Relaxed structures from a DFT study of the reaction Si-O + HCl → Si-Cl + H-O of one molecule with one Si-O bond in porous organosilicate glass (SiCOH) with two methyl groups to three Si (modelled as Si27C18O45H54)

They can include metastable forms, forms that only their symmetry keeps from distorting, and reference structures, such as a clean host or a free molecule. Many lattices were held, and may come from another functional. Learned potentials proposed many of the starting structures, and made any amorphous part.

A cell of the film with the gas or its products, at a minimum along the reaction's path (18 C, 1 Cl, 55 H, 45 O and 27 Si atoms), relaxed in r2SCAN+rVV10:
146
Lattice="13.1147 -0.3886 -0.0922 -0.3884 13.3201 0.3641 -0.1153 0.3827 12.5071" pbc="T T T"
O 9.783 0.101 0.061
H 11.556 2.535 0.104
Si 8.214 0.004 0.48
Cl 0.929 9.624 0.515
H 0.105 12.15 0.617
C 12.051 3.338 0.659
O 1.194 5.489 0.692
H 11.345 4.168 0.762
Si 2.679 10.59 1.026
O 7.785 1.445 1.089
H 3.968 3.706 1.107
Si 2.722 5.862 1.113
Si 3.024 0.323 1.421
O 11.508 12.12 1.467
H 12.283 2.967 1.664
H 6.516 4.109 1.668
O 2.535 12.018 1.764
C 3.604 4.419 1.851
H 8.237 4.459 1.898
O 7.724 12.16 1.974
O 3.386 9.576 2.067
O 4.359 0.724 2.24
O 1.752 0.943 2.217
O 2.662 7.023 2.23
H 6.131 9.412 2.191
C 7.369 3.954 2.334
H 4.457 4.757 2.448
Si 7.726 2.165 2.546
H 2.924 3.874 2.516
H 7.849 9.256 2.63
Si 2.788 8.404 3.042
C 6.878 9.644 2.955
O 12.556 10.305 3.03
Si 11.707 11.684 3.016
O 9.147 1.95 3.302
H 7.147 4.431 3.293
Si 7.008 11.45 3.25
Si 5.399 0.321 3.406
O 6.586 1.413 3.438
O 1.295 8.819 3.519
O 5.553 12.146 3.463
Si 1.048 0.88 3.674
O 10.285 11.464 3.732
O 12.498 12.828 3.832
H 6.599 9.124 3.875
H 4.875 7.752 4.111
O 0.531 2.334 4.161
Si 0.151 9.713 4.198
C 3.943 8.21 4.457
O 7.865 11.748 4.605
O 2.079 0.327 4.779
Si 9.781 1.741 4.784
O 11.186 2.552 4.823
O 12.138 8.359 4.752
O 4.71 0.351 4.861
H 4.184 9.18 4.903
O 10.1 0.164 5.022
H 10.564 5.684 5.007
Si 9.42 11.929 5.038
H 3.522 7.565 5.23
O 0.823 10.634 5.334
Si 12.713 2.379 5.352
H 2.943 5.296 5.472
C 10.523 6.313 5.902
H 9.616 6.924 5.856
H 7.675 1.841 6.041
H 8.45 3.433 5.967
O 0.092 4.219 5.954
Si 12.037 7.352 6.024
C 8.637 2.361 6.089
O 0.27 6.82 6.131
Si 2.983 13.34 6.071
H 9.645 9.838 6.306
H 12.666 0.128 6.399
O 2.95 11.745 6.418
C 2.657 5.294 6.528
C 9.846 10.897 6.498
C 12.812 1.16 6.73
Si 0.832 5.417 6.736
H 1.992 8.337 6.684
Si 1.673 10.772 6.701
H 10.911 10.992 6.742
H 10.443 5.645 6.768
H 3.017 4.359 6.97
H 3.176 6.114 7.036
H 3.317 2.076 7.063
H 9.062 2.209 7.087
C 3.41 1.003 7.261
H 0.662 1.602 7.333
O 12.031 8.273 7.369
H 3.372 9.149 7.438
C 2.281 9.151 7.352
H 9.268 11.205 7.375
H 12.042 1.379 7.479
O 0.672 11.528 7.745
H 4.373 0.84 7.759
H 2.617 0.71 7.955
O 0.451 5.352 8.321
H 1.87 8.915 8.338
H 4.572 10.796 8.605
H 4.881 7.342 8.878
Si 11.921 8.321 8.993
H 9.681 7.349 9.167
H 9.609 9.12 9.16
Si 0.452 11.351 9.336
C 10.167 8.258 9.537
O 12.613 9.692 9.523
H 3.055 3.867 9.638
O 12.738 7.068 9.613
Si 0.547 6.138 9.734
C 4.703 11.026 9.667
H 4.119 2.458 9.818
H 5.038 5.839 9.8
H 4.859 12.106 9.755
C 4.887 6.919 9.889
O -0.263 12.692 9.881
O 2.086 6.564 9.999
H 5.613 10.528 10.018
O 1.895 11.175 10.03
C 3.529 3.199 10.366
H 5.747 7.337 10.422
O 1.217 1.563 10.482
H 10.097 8.257 10.629
O 3.059 8.915 10.719
Si 3.238 10.523 10.659
H 7.108 0.771 10.776
Si 3.313 7.314 10.762
O 0.01 5.15 10.886
H 9.504 11.393 10.903
H 4.216 3.794 10.978
O 11.885 0.348 11.235
Si -0.134 13.633 11.189
Si 2.273 2.385 11.43
H 6.933 12.359 11.454
H 10.89 10.602 11.662
C 10.014 11.232 11.859
C 6.643 13.313 11.906
O 3.431 11.109 12.178
H 5.593 13.234 12.208
O 1.435 3.446 12.313
O 3.391 6.808 12.303
Si 0.346 4.652 12.404
O 0.573 12.835 12.411
O 3.029 1.377 12.468
H 9.342 10.676 12.522
Si 10.524 12.832 12.617

A cell of the film after the reaction (18 C, 1 Cl, 55 H, 45 O and 27 Si atoms), relaxed in r2SCAN+rVV10:
146
Lattice="13.1147 -0.3886 -0.0922 -0.3884 13.3201 0.3641 -0.1153 0.3827 12.5071" pbc="T T T"
O 9.805 0.126 0.062
H 11.525 2.552 0.123
Si 8.235 0.034 0.481
Cl 0.929 9.635 0.524
H 0.121 12.13 0.6
C 12.036 3.345 0.679
O 1.19 5.481 0.699
H 11.341 4.183 0.795
Si 2.684 10.594 1.033
O 7.804 1.477 1.088
H 3.962 3.69 1.116
Si 2.723 5.849 1.108
Si 3.026 0.331 1.421
O 11.517 12.107 1.459
H 12.271 2.964 1.679
H 6.536 4.142 1.695
O 2.546 12.025 1.764
C 3.602 4.41 1.856
H 8.262 4.473 1.915
O 7.75 12.198 1.982
H 6.11 9.472 2.107
O 3.384 9.584 2.082
O 4.355 0.738 2.247
O 1.748 0.944 2.211
O 2.675 7.025 2.211
C 7.392 3.974 2.353
H 4.457 4.751 2.447
H 2.924 3.873 2.528
H 7.826 9.275 2.542
Si 7.737 2.182 2.551
C 6.861 9.668 2.878
Si 2.792 8.395 3.042
O 12.567 10.295 3.028
Si 11.715 11.672 3.009
Si 7.014 11.461 3.231
O 9.152 1.953 3.313
H 7.181 4.446 3.318
Si 5.404 0.333 3.404
O 6.587 1.431 3.432
O 1.296 8.797 3.523
O 5.564 12.163 3.451
Si 1.051 0.871 3.671
O 10.292 11.449 3.721
H 6.572 9.124 3.78
O 12.502 12.818 3.828
H 4.88 7.733 4.102
O 0.532 2.321 4.17
Si 0.161 9.705 4.199
C 3.948 8.186 4.454
O 7.868 11.712 4.596
O 2.091 0.313 4.764
Si 9.783 1.723 4.793
O 11.188 2.533 4.843
O 12.144 8.363 4.762
O 4.722 0.35 4.863
H 4.189 9.151 4.913
O 10.096 0.142 5.009
H 10.542 5.698 5.022
Si 9.423 11.906 5.027
H 3.526 7.532 5.218
O 0.845 10.63 5.326
Si 12.717 2.361 5.366
H 2.954 5.277 5.526
C 10.516 6.328 5.917
H 9.616 6.948 5.879
H 8.438 3.397 5.99
O 0.101 4.199 5.969
Si 12.041 7.35 6.029
H 7.684 1.795 6.066
C 8.64 2.327 6.107
O 0.264 6.804 6.121
Si 2.991 13.338 6.067
H 9.662 9.817 6.294
H 12.665 0.106 6.402
O 2.962 11.746 6.425
C 9.851 10.878 6.489
C 2.65 5.295 6.577
C 12.815 1.136 6.739
H 1.981 8.328 6.684
Si 1.688 10.766 6.698
H 10.913 10.984 6.741
Si 0.821 5.409 6.751
H 10.435 5.662 6.784
H 3.261 2.079 7.047
H 3.008 4.371 7.044
H 9.075 2.177 7.1
H 3.154 6.127 7.078
C 3.404 1.013 7.25
H 0.666 1.571 7.342
C 2.298 9.142 7.339
O 12.057 8.266 7.378
H 3.39 9.129 7.393
H 9.263 11.179 7.362
H 12.046 1.356 7.489
H 4.381 0.895 7.731
O 0.68 11.512 7.743
H 2.637 0.692 7.961
O 0.408 5.36 8.329
H 1.912 8.917 8.338
H 4.582 10.759 8.618
H 4.848 7.361 8.86
Si 11.916 8.326 8.999
H 9.61 9.152 9.099
H 9.663 7.381 9.152
Si 0.463 11.344 9.336
C 10.151 8.294 9.509
O 12.622 9.688 9.533
O 12.699 7.063 9.643
H 3.027 3.916 9.674
Si 0.516 6.138 9.745
C 4.716 10.987 9.679
H 4.099 2.509 9.805
H 5.008 5.841 9.751
H 4.893 12.063 9.768
C 4.859 6.919 9.862
O -0.248 12.689 9.876
O 2.056 6.568 9.994
H 5.614 10.47 10.033
O 1.908 11.17 10.03
C 3.515 3.235 10.379
H 5.723 7.325 10.398
O 1.233 1.562 10.475
H 10.057 8.321 10.599
O 3.044 8.904 10.74
Si 3.242 10.509 10.669
H 7.133 0.786 10.772
Si 3.295 7.302 10.755
O -0.003 5.142 10.898
H 9.482 11.429 10.898
H 4.206 3.82 10.994
O 11.902 0.349 11.232
Si -0.118 13.632 11.184
Si 2.271 2.393 11.435
H 6.929 12.375 11.473
H 10.869 10.618 11.633
C 10.001 11.253 11.846
C 6.658 13.34 11.913
O 3.437 11.1 12.185
H 5.607 13.284 12.218
O 1.412 3.433 12.324
O 3.388 6.771 12.286
Si 0.332 4.646 12.417
O 0.59 12.838 12.407
O 3.035 1.386 12.469
H 9.33 10.697 12.51
Si 10.535 12.841 12.613

A cell of the film after the gas was taken out (18 C, 54 H, 45 O and 27 Si atoms), relaxed in r2SCAN+rVV10:
144
Lattice="13.1147 -0.3886 -0.0922 -0.3884 13.3201 0.3641 -0.1153 0.3827 12.5071" pbc="T T T"
O 9.863 -0.276 -0.052
O 3.137 1.044 0.156
C 10.537 10.381 0.34
H 11.473 9.817 0.418
Si 10.852 12.195 0.431
O 0.797 5.07 0.662
Si 2.062 11.074 0.675
H 11.465 2.859 1.042
Si 7.99 13.073 0.973
O 8.049 1.271 1.091
Si 2.233 5.664 1.135
H 9.881 10.062 1.158
O 1.681 9.639 1.283
H 7.958 4.344 1.447
H 6.294 3.739 1.523
Si 3.152 0.38 1.621
H 3.395 3.591 1.725
O 2.51 12.099 1.849
O 11.595 12.57 1.836
O 1.917 7.068 1.87
C 7.241 3.799 2.068
O 4.597 0.627 2.285
C 3.111 4.505 2.258
H 4.489 8.704 2.265
O 8.009 12.09 2.275
Si 2.064 8.563 2.441
O 2.022 1.078 2.54
Si 7.866 2.119 2.465
H 6.772 9.309 2.457
H 4.024 4.956 2.662
H 7.072 4.378 2.981
H 2.465 4.211 3.092
C 3.766 8.863 3.072
O 12.666 10.589 3.188
O 9.287 2.18 3.251
Si 11.863 11.994 3.316
H 8.239 9.237 3.445
C 7.214 9.621 3.406
H 3.891 9.889 3.436
Si 5.604 0.282 3.503
O 6.826 1.333 3.455
O 0.943 8.735 3.608
Si 7.258 11.45 3.57
O 5.754 12.085 3.671
O -0.008 0.122 3.912
H 4.019 8.177 3.887
Si 1.259 1.118 3.961
H 11.289 6.338 4.004
O 10.489 11.723 4.109
H 6.645 9.157 4.217
O 0.725 2.611 4.285
Si 0.245 9.986 4.353
Si 9.875 2.068 4.764
O 11.317 2.809 4.756
H 9.868 7.057 4.79
O 4.869 0.436 4.925
O 8.039 11.876 4.933
H 2.777 6.185 5.018
C 10.821 6.55 4.971
O 2.249 0.675 5.149
O 1.371 10.838 5.149
O 10.108 0.515 5.173
O 12.25 9.009 5.274
Si 12.821 2.776 5.355
Si 9.571 12.232 5.357
H 10.619 5.589 5.453
H 8.584 3.925 5.733
O 0.108 4.703 5.755
Si 3.608 0.268 5.93
H 7.76 2.372 5.966
C 8.737 2.867 5.974
H 3.063 4.747 6
C 2.699 5.781 6.033
Si 11.927 7.59 6.005
H 2.439 8.441 6.29
O 0.241 7.243 6.396
Si 0.948 5.792 6.605
H 3.962 9.288 6.605
Si 2.035 10.808 6.635
H 12.732 0.695 6.689
H 3.362 6.353 6.688
O 3.098 12.03 6.742
H 9.948 10.311 6.839
C 12.94 1.752 6.886
C 2.912 9.209 6.905
C 10.05 11.397 6.92
H 9.139 2.809 6.99
H 3.85 2.377 7.18
H 11.099 11.61 7.159
C 3.847 1.31 7.422
H 0.826 2.208 7.419
O 11.217 7.949 7.423
H 12.228 2.1 7.642
O 0.808 11.04 7.686
H 9.436 11.746 7.757
H 4.799 1.074 7.908
H 2.866 8.871 7.945
H 3.045 1.127 8.146
O 0.879 5.424 8.193
H 4.754 10.186 8.872
Si 11.551 7.993 9.014
H 4.703 7.273 9.066
O 12.53 9.243 9.346
Si 0.495 10.805 9.252
O 12.306 6.614 9.42
H 4.399 5.59 9.515
H 4.664 11.816 9.545
H 2.602 3.584 9.61
Si 0.51 6.084 9.626
H 9.322 7.3 9.73
H 9.462 9.066 9.701
C 4.708 10.754 9.805
C 4.558 6.595 9.915
O -0.105 12.17 9.887
H 4.002 2.582 10.046
C 9.985 8.139 9.959
O 1.875 10.417 9.985
O 1.743 7.007 10.127
C 3.164 3.159 10.447
H 5.638 10.579 10.354
H 5.486 6.586 10.495
O 1.373 0.95 10.642
O 0.212 4.872 10.638
Si 3.256 10.273 10.821
Si 3.142 7.167 10.945
H 7.008 0.221 11.008
H 3.574 3.982 11.043
H 10.175 8.141 11.036
O 3.361 8.733 11.325
Si 0.023 12.997 11.269
Si 2.094 2.124 11.518
O 11.682 13.073 11.7
H 11.004 2.821 11.867
H 9.939 10.5 11.901
H 6.84 11.878 11.932
O 3.167 11.256 12.125
Si 0.053 4.333 12.172
O 0.952 2.981 12.28
O 3.054 6.315 12.326
C 6.62 12.899 12.258
H 10.808 4.497 12.422
O 0.652 12.043 12.419
C 11.424 3.597 12.515
H 5.61 12.905 12.683
